Relaxed point defects in Lu2ZnSe4 (P63mc)

Each is one defect in a periodic cell, named by the atoms that it adds and removes. Nearby atoms may have rearranged, and its site needn't be the most stable one. Unless it was free, the lattice is the bulk crystal's, which may come from another functional.

One Se vacancy (Lu24Se47Zn12), relaxed in r2SCAN:
83
Lattice="0 0 13.0122 12.0044 6.9307 0 -12.0044 6.9307 0" pbc="T T T"
Lu -4.005 2.331 0.124
Lu -7.982 9.229 0.141
Lu -0.02 9.234 0.124
Zn -3.997 6.928 0.635
Zn 4.005 6.931 0.625
Zn 0.002 13.858 0.625
Se 1.948 1.132 1.665
Se -7.969 4.642 1.685
Se -0.026 4.636 1.667
Se -3.996 4.672 1.682
Se 3.995 4.677 1.665
Se -5.94 8.05 1.7
Se -2.043 8.056 1.682
Se 2.044 8.07 1.652
Se 5.957 8.059 1.658
Se 10.039 8.057 1.652
Se -4.003 11.511 1.685
Se 0.001 11.604 1.658
Lu -0.021 2.329 3.221
Lu -9.98 5.763 3.247
Lu 1.974 5.784 3.221
Lu 6.025 5.761 3.247
Lu 4.006 9.272 3.246
Lu -2.025 12.687 3.246
Lu -5.966 5.779 3.322
Lu -2.013 5.783 3.292
Lu -3.986 9.208 3.322
Se -0.004 0.01 4.73
Se 3.991 6.929 4.73
Se 1.962 3.487 4.886
Se 6.071 3.513 4.933
Se -8.01 6.848 4.933
Se 8.003 6.84 4.933
Se -3.963 6.909 4.881
Se -2.054 10.448 4.939
Se 2.08 10.442 4.933
Se 5.931 10.416 4.939
Se -1.919 3.51 4.967
Se 0.002 6.838 4.967
Zn -7.954 9.212 5.682
Zn 7.995 9.219 5.663
Zn 0.015 9.258 5.663
Lu 0.121 4.551 6.561
Lu -7.977 4.635 6.679
Lu -4.002 11.522 6.679
Zn -0.017 0.022 7.122
Zn 3.974 6.934 7.122
Zn -3.326 6.541 7.405
Se -5.956 5.806 8.147
Se -4.005 9.186 8.147
Se -0.007 2.287 8.185
Se 3.976 2.325 8.17
Se -3.995 2.352 8.167
Se -10.073 5.818 8.165
Se 2.018 5.794 8.185
Se 5.93 5.815 8.165
Se 10.044 5.833 8.174
Se -0.033 9.214 8.167
Se 3.972 9.178 8.174
Lu -4.1 4.637 9.738
Lu -6.006 8.088 9.681
Lu 6.007 8.101 9.741
Lu -2.064 8.163 9.738
Lu -0.011 11.54 9.741
Lu -2.033 1.189 9.761
Lu 2.018 1.166 9.772
Lu 4.001 4.6 9.772
Lu 1.955 8.096 9.761
Se -4.007 6.934 11.242
Se 3.99 6.943 11.245
Se 11.988 6.934 11.245
Se -5.951 3.439 11.427
Se 2.067 3.427 11.45
Se -2.094 3.486 11.38
Se -7.994 7.018 11.426
Se -0.064 7.001 11.38
Se 7.991 7.022 11.43
Se -6.073 10.345 11.426
Se -1.952 10.365 11.427
Se 1.916 10.361 11.43
Zn -8.022 4.641 12.194
Zn -0.009 4.626 12.18
Zn 7.976 4.627 12.194
